Relaxed structures: Fm-3m PbTe(111) on F-43m GaAs(111)B

6 cells of PbTe(111) on 8 of GaAs(111)B, with [1-21] along [10-1]; the film is strained by +0.2% and +0.2% in the plane and −0.3% along its normal. The learned potential PET-MAD placed the film on the substrate, for up to three pairs of terminations. DFT then relaxed up to 6 Å on each side of the interface, with the rest of the substrate held and the rest of the film rigid, and the same atoms of each slab alone.

The interface (56 As, 56 Ga, 36 Pb and 36 Te atoms), relaxed in r2SCAN+rVV10:
184
Lattice="7.9899 0 0 0 13.8389 0 0 0 57.6" pbc="T T F"
Ga 3.992 2.481 6.796
Ga 2.153 5.671 6.792
Ga 5.836 5.673 6.796
Ga 7.987 9.4 6.796
Ga 1.841 12.592 6.796
Ga 6.148 12.59 6.792
As 7.987 0.291 6.88
As 1.741 3.31 6.877
As 6.244 3.308 6.878
As 0 6.915 6.94
As 3.992 7.21 6.88
As 2.249 10.227 6.878
As 5.736 10.229 6.877
As 3.995 13.834 6.94
Ga 0.002 0.004 9.361
Ga 3.998 -0.001 9.435
Ga 1.993 3.455 9.358
Ga 5.999 3.454 9.361
Ga 0.003 6.918 9.435
Ga 3.997 6.924 9.361
Ga 2.004 10.374 9.361
Ga 5.988 10.374 9.358
As 1.993 1.155 10.225
As 6.001 1.155 10.226
As 0.002 4.604 10.225
As 3.996 4.611 10.215
As 2.006 8.074 10.226
As 5.988 8.075 10.225
As 0.001 11.53 10.215
As 3.997 11.524 10.225
Ga 1.998 1.153 12.662
Ga 5.992 1.153 12.662
Ga 0 4.613 12.662
Ga 3.995 4.613 12.662
Ga 1.998 8.073 12.662
Ga 5.992 8.073 12.662
Ga 0 11.532 12.662
Ga 3.995 11.532 12.662
As 0 2.307 13.477
As 3.995 2.307 13.477
As 1.998 5.766 13.477
As 5.992 5.766 13.477
As 0 9.226 13.477
As 3.995 9.226 13.477
As 1.998 12.686 13.477
As 5.992 12.686 13.477
Ga 0 2.307 15.924
Ga 3.995 2.307 15.924
Ga 1.998 5.766 15.924
Ga 5.992 5.766 15.924
Ga 0 9.226 15.924
Ga 3.995 9.226 15.924
Ga 1.998 12.686 15.924
Ga 5.992 12.686 15.924
As 0 0 16.739
As 3.995 0 16.739
As 1.998 3.46 16.739
As 5.992 3.46 16.739
As 0 6.919 16.739
As 3.995 6.919 16.739
As 1.998 10.379 16.739
As 5.992 10.379 16.739
Ga 0 0 19.186
Ga 3.995 0 19.186
Ga 1.998 3.46 19.186
Ga 5.992 3.46 19.186
Ga 0 6.919 19.186
Ga 3.995 6.919 19.186
Ga 1.998 10.379 19.186
Ga 5.992 10.379 19.186
As 1.998 1.153 20.001
As 5.992 1.153 20.001
As 0 4.613 20.001
As 3.995 4.613 20.001
As 1.998 8.073 20.001
As 5.992 8.073 20.001
As 0 11.532 20.001
As 3.995 11.532 20.001
Ga 1.998 1.153 22.448
Ga 5.992 1.153 22.448
Ga 0 4.613 22.448
Ga 3.995 4.613 22.448
Ga 1.998 8.073 22.448
Ga 5.992 8.073 22.448
Ga 0 11.532 22.448
Ga 3.995 11.532 22.448
As 2 5.754 23.242
As 1.996 12.689 23.157
As 0.007 2.313 23.264
As 3.976 2.304 23.256
As 5.99 5.768 23.339
As 3.996 9.244 23.271
As 7.979 9.234 23.277
As 5.995 12.68 23.288
Ga 1.965 12.703 25.534
Ga 3.98 2.303 25.701
Ga 7.919 2.365 25.712
Ga 2.006 5.858 25.679
Ga 3.927 9.24 25.725
Ga 7.978 9.183 25.735
Ga 5.995 12.7 25.752
Ga 5.966 5.819 25.854
As 0.018 0.051 26.586
As 1.972 3.507 26.559
As 5.92 3.452 26.631
As 1.932 10.446 26.594
As 5.964 10.377 26.602
As 3.955 13.816 26.582
As 0.043 6.918 26.667
As 3.943 6.993 26.662
Pb 5.925 1.308 28.576
Pb 1.971 8.03 28.592
Pb 1.942 12.719 28.622
Ga 1.943 3.541 29.024
Ga 5.951 10.385 29.069
Te 7.512 3.56 30.247
Te 3.173 1.465 30.311
Te 3.197 5.594 30.269
Te 7.106 8.28 30.291
Te 7.106 12.5 30.327
Te 3.543 10.415 30.352
Pb 0.574 1.337 32.208
Pb 0.702 5.795 32.176
Pb 0.491 10.36 32.204
Pb 4.58 3.556 32.267
Pb 4.649 8.123 32.25
Pb 4.569 12.696 32.287
Te 1.928 3.522 34.045
Te 5.931 1.226 34.09
Te 5.931 5.821 34.127
Te 1.926 8.115 34.1
Te 5.908 10.43 34.067
Te 1.92 12.748 34.117
Pb 3.252 1.212 35.953
Pb 7.247 3.518 35.953
Pb 3.252 5.825 35.953
Pb 7.247 8.131 35.953
Pb 3.252 10.438 35.953
Pb 7.247 12.744 35.953
Te 0.589 1.212 37.826
Te 4.584 3.518 37.826
Te 0.589 5.825 37.826
Te 4.584 8.131 37.826
Te 0.589 10.438 37.826
Te 4.584 12.744 37.826
Pb 5.915 1.212 39.699
Pb 1.92 3.518 39.699
Pb 5.915 5.825 39.699
Pb 1.92 8.131 39.699
Pb 5.915 10.438 39.699
Pb 1.92 12.744 39.699
Te 3.252 1.212 41.572
Te 7.247 3.518 41.572
Te 3.252 5.825 41.572
Te 7.247 8.131 41.572
Te 3.252 10.438 41.572
Te 7.247 12.744 41.572
Pb 0.589 1.212 43.444
Pb 4.584 3.518 43.444
Pb 0.589 5.825 43.444
Pb 4.584 8.131 43.444
Pb 0.589 10.438 43.444
Pb 4.584 12.744 43.444
Te 5.915 1.212 45.317
Te 1.92 3.518 45.317
Te 5.915 5.825 45.317
Te 1.92 8.131 45.317
Te 5.915 10.438 45.317
Te 1.92 12.744 45.317
Pb 3.296 1.214 47.046
Pb 3.296 5.827 47.046
Pb 3.296 10.44 47.046
Pb 7.323 3.521 47.365
Pb 7.323 8.134 47.365
Pb 7.323 12.746 47.365
Te 0.559 1.212 49.116
Te 4.595 3.518 49.132
Te 0.559 5.825 49.116
Te 4.595 8.131 49.132
Te 0.559 10.438 49.116
Te 4.595 12.744 49.132
Pb 5.992 1.214 50.6
Pb 5.992 5.827 50.6
Pb 5.992 10.44 50.6

The strained slab of Fm-3m PbTe(111) alone (36 Pb and 36 Te atoms), relaxed in r2SCAN+rVV10:
72
Lattice="7.9899 0 0 0 13.8389 0 0 0 35.84" pbc="T T F"
Pb 1.619 3.551 7.125
Pb 1.619 8.164 7.125
Pb 1.618 12.776 7.125
Te 3.068 1.244 8.512
Te 3.068 5.858 8.513
Te 3.068 10.471 8.513
Te 7.028 3.551 8.558
Te 7.028 8.164 8.558
Te 7.028 12.777 8.558
Pb 0.32 1.244 10.28
Pb 0.32 5.857 10.28
Pb 0.32 10.47 10.28
Pb 4.346 3.551 10.594
Pb 4.346 8.164 10.593
Pb 4.346 12.777 10.593
Te 5.707 1.245 12.291
Te 1.729 3.55 12.332
Te 5.707 5.857 12.291
Te 1.729 8.164 12.332
Te 5.707 10.47 12.291
Te 1.729 12.776 12.332
Pb 3.041 1.244 14.181
Pb 7.036 3.551 14.181
Pb 3.041 5.857 14.181
Pb 7.036 8.164 14.181
Pb 3.041 10.47 14.181
Pb 7.036 12.777 14.181
Te 0.378 1.244 16.054
Te 4.372 3.551 16.054
Te 0.378 5.857 16.054
Te 4.372 8.164 16.054
Te 0.378 10.47 16.054
Te 4.372 12.777 16.054
Pb 5.704 1.244 17.927
Pb 1.709 3.551 17.927
Pb 5.704 5.857 17.927
Pb 1.709 8.164 17.927
Pb 5.704 10.47 17.927
Pb 1.709 12.777 17.927
Te 3.041 1.244 19.8
Te 7.036 3.551 19.8
Te 3.041 5.857 19.8
Te 7.036 8.164 19.8
Te 3.041 10.47 19.8
Te 7.036 12.777 19.8
Pb 0.378 1.244 21.673
Pb 4.372 3.551 21.673
Pb 0.378 5.857 21.673
Pb 4.372 8.164 21.673
Pb 0.378 10.47 21.673
Pb 4.372 12.777 21.673
Te 5.704 1.244 23.545
Te 1.709 3.551 23.545
Te 5.704 5.857 23.545
Te 1.709 8.164 23.545
Te 5.704 10.47 23.545
Te 1.709 12.777 23.545
Pb 3.085 1.246 25.274
Pb 3.085 5.859 25.274
Pb 3.085 10.472 25.274
Pb 7.112 3.553 25.593
Pb 7.112 8.166 25.593
Pb 7.112 12.779 25.593
Te 0.348 1.244 27.345
Te 0.348 5.857 27.345
Te 0.348 10.47 27.345
Te 4.384 3.55 27.36
Te 4.384 8.163 27.36
Te 4.384 12.776 27.36
Pb 5.781 1.246 28.828
Pb 5.781 5.859 28.828
Pb 5.781 10.472 28.828

The interface (56 As, 56 Ga, 36 Pb and 36 Te atoms), relaxed in r2SCAN+rVV10:
184
Lattice="7.9899 0 0 0 13.8389 0 0 0 60.48" pbc="T T F"
As 5.987 5.761 6.941
As 1.992 12.681 6.941
Ga 5.987 3.704 8.499
Ga 4.208 6.794 8.507
Ga 7.767 6.79 8.509
Ga 1.992 10.624 8.499
Ga 0.213 13.713 8.507
Ga 3.772 13.71 8.509
As 5.984 1.148 9.027
As 1.989 8.068 9.027
Ga 1.994 3.463 9.382
Ga 5.989 10.382 9.382
As 1.994 1.129 9.647
As 7.96 4.619 9.647
As 5.988 8.049 9.647
As 3.965 11.538 9.647
As 4.017 4.624 9.65
As 0.022 11.543 9.65
Ga 5.992 1.155 11.745
Ga 1.997 8.075 11.745
Ga 1.997 1.166 12.068
Ga 0.011 4.606 12.068
Ga 3.985 4.607 12.072
Ga 5.992 8.085 12.068
Ga 4.006 11.526 12.068
Ga 7.98 11.526 12.072
As 0 2.307 12.803
As 3.995 2.307 12.803
As 1.998 5.766 12.803
As 5.992 5.766 12.803
As 0 9.226 12.803
As 3.995 9.226 12.803
As 1.998 12.686 12.803
As 5.992 12.686 12.803
Ga 0 2.307 15.249
Ga 3.995 2.307 15.249
Ga 1.998 5.766 15.249
Ga 5.992 5.766 15.249
Ga 0 9.226 15.249
Ga 3.995 9.226 15.249
Ga 1.998 12.686 15.249
Ga 5.992 12.686 15.249
As 0 0 16.065
As 3.995 0 16.065
As 1.998 3.46 16.065
As 5.992 3.46 16.065
As 0 6.919 16.065
As 3.995 6.919 16.065
As 1.998 10.379 16.065
As 5.992 10.379 16.065
Ga 0 0 18.511
Ga 3.995 0 18.511
Ga 1.998 3.46 18.511
Ga 5.992 3.46 18.511
Ga 0 6.919 18.511
Ga 3.995 6.919 18.511
Ga 1.998 10.379 18.511
Ga 5.992 10.379 18.511
As 1.998 1.153 19.326
As 5.992 1.153 19.326
As 0 4.613 19.326
As 3.995 4.613 19.326
As 1.998 8.073 19.326
As 5.992 8.073 19.326
As 0 11.532 19.326
As 3.995 11.532 19.326
Ga 1.998 1.153 21.773
Ga 5.992 1.153 21.773
Ga 0 4.613 21.773
Ga 3.995 4.613 21.773
Ga 1.998 8.073 21.773
Ga 5.992 8.073 21.773
Ga 0 11.532 21.773
Ga 3.995 11.532 21.773
As 0 2.307 22.588
As 3.995 2.307 22.588
As 1.998 5.766 22.588
As 5.992 5.766 22.588
As 0 9.226 22.588
As 3.995 9.226 22.588
As 1.998 12.686 22.588
As 5.992 12.686 22.588
Ga 3.994 2.308 25.048
Ga 7.967 2.277 25.038
Ga 2.001 5.779 25.036
Ga 5.991 5.784 25.036
Ga 3.992 9.227 25.04
Ga 1.972 12.705 25.044
Ga 6.012 12.686 25.042
Ga 7.987 9.233 25.056
As 1.956 3.466 25.832
As 3.995 6.924 25.793
As 7.979 0 25.87
As 6.006 3.484 25.869
As 0.005 6.905 25.886
As 2.013 10.408 25.876
As 5.967 10.389 25.89
As 3.999 13.813 25.856
Ga 4.012 0.48 28.244
Ga 2.384 3.193 28.206
Ga 4.011 6.96 28.204
Ga 5.542 3.203 28.254
Ga 7.979 7.433 28.286
Ga 6.427 10.114 28.29
Ga 1.52 10.189 28.268
Ga 7.935 13.797 28.318
As 1.931 1.098 29.312
As 3.932 4.698 29.265
As 2.089 8.076 29.29
As 6.035 1.143 29.394
As 5.911 8.016 29.379
As 7.948 11.6 29.442
Pb 3.633 2.324 31.745
Pb 3.533 11.522 31.656
Pb 3.593 6.904 31.858
Te 0.993 2.334 33.215
Te 4.982 9.307 33.189
Te 0.999 11.538 33.2
Te 4.979 13.748 33.163
Te 5.09 4.614 33.318
Te 0.957 6.896 33.261
Pb 2.274 0.011 34.916
Pb 2.292 4.597 34.949
Pb 2.262 9.234 34.944
Pb 6.321 2.311 35.21
Pb 6.307 6.906 35.229
Pb 6.269 11.54 35.241
Te 3.682 2.298 36.998
Te 7.646 4.609 36.956
Te 3.669 6.931 37.008
Te 7.654 9.237 36.981
Te 3.678 11.535 36.988
Te 7.659 13.831 36.977
Pb 4.986 0.001 38.821
Pb 0.992 2.307 38.821
Pb 4.986 4.614 38.821
Pb 0.992 6.92 38.821
Pb 4.986 9.226 38.821
Pb 0.992 11.533 38.821
Te 2.323 0.001 40.694
Te 6.318 2.307 40.694
Te 2.323 4.614 40.694
Te 6.318 6.92 40.694
Te 2.323 9.226 40.694
Te 6.318 11.533 40.694
Pb 7.65 0.001 42.567
Pb 3.655 2.307 42.567
Pb 7.65 4.614 42.567
Pb 3.655 6.92 42.567
Pb 7.65 9.226 42.567
Pb 3.655 11.533 42.567
Te 4.986 0.001 44.44
Te 0.992 2.307 44.44
Te 4.986 4.614 44.44
Te 0.992 6.92 44.44
Te 4.986 9.226 44.44
Te 0.992 11.533 44.44
Pb 2.323 0.001 46.312
Pb 6.318 2.307 46.312
Pb 2.323 4.614 46.312
Pb 6.318 6.92 46.312
Pb 2.323 9.226 46.312
Pb 6.318 11.533 46.312
Te 7.65 0.001 48.185
Te 3.655 2.307 48.185
Te 7.65 4.614 48.185
Te 3.655 6.92 48.185
Te 7.65 9.226 48.185
Te 3.655 11.533 48.185
Pb 5.03 0.003 49.914
Pb 5.03 4.616 49.914
Pb 5.03 9.229 49.914
Pb 1.067 2.309 50.233
Pb 1.067 6.922 50.233
Pb 1.067 11.535 50.233
Te 2.294 0 51.984
Te 6.329 2.307 52
Te 2.294 4.613 51.984
Te 6.329 6.92 52
Te 2.294 9.226 51.984
Te 6.329 11.533 52
Pb 7.726 0.003 53.468
Pb 7.726 4.616 53.468
Pb 7.726 9.229 53.468
